Relaxed point defects in LaNi2 (P63/mmc)

Each is one defect in a periodic cell, named by the atoms that it adds and removes. Nearby atoms may have rearranged, and its site needn't be the most stable one. Unless it was free, the lattice is the bulk crystal's, which may come from another functional.

One interstitial C atom (CLa4Ni8), relaxed in r2SCAN with the lattice free:
13
Lattice="2.528 4.3786 -0.0003 2.528 -4.3786 -0.0002 -0.0008 -0.0001 -9.3553" pbc="T T T"
La 2.494 -1.443 -8.745
Ni 1.252 0.759 -7.168
Ni 3.736 0.759 -7.169
Ni 2.494 2.91 -7.168
C 5.022 0.017 -6.008
La 2.494 -1.443 -5.412
Ni 5.022 0.017 -4.197
La 2.495 1.476 -3.997
Ni 2.495 -2.905 -2.25
Ni 1.228 -0.712 -2.25
Ni 3.761 -0.712 -2.25
La 2.495 1.476 -0.739
Ni 5.023 0.017 -0.1
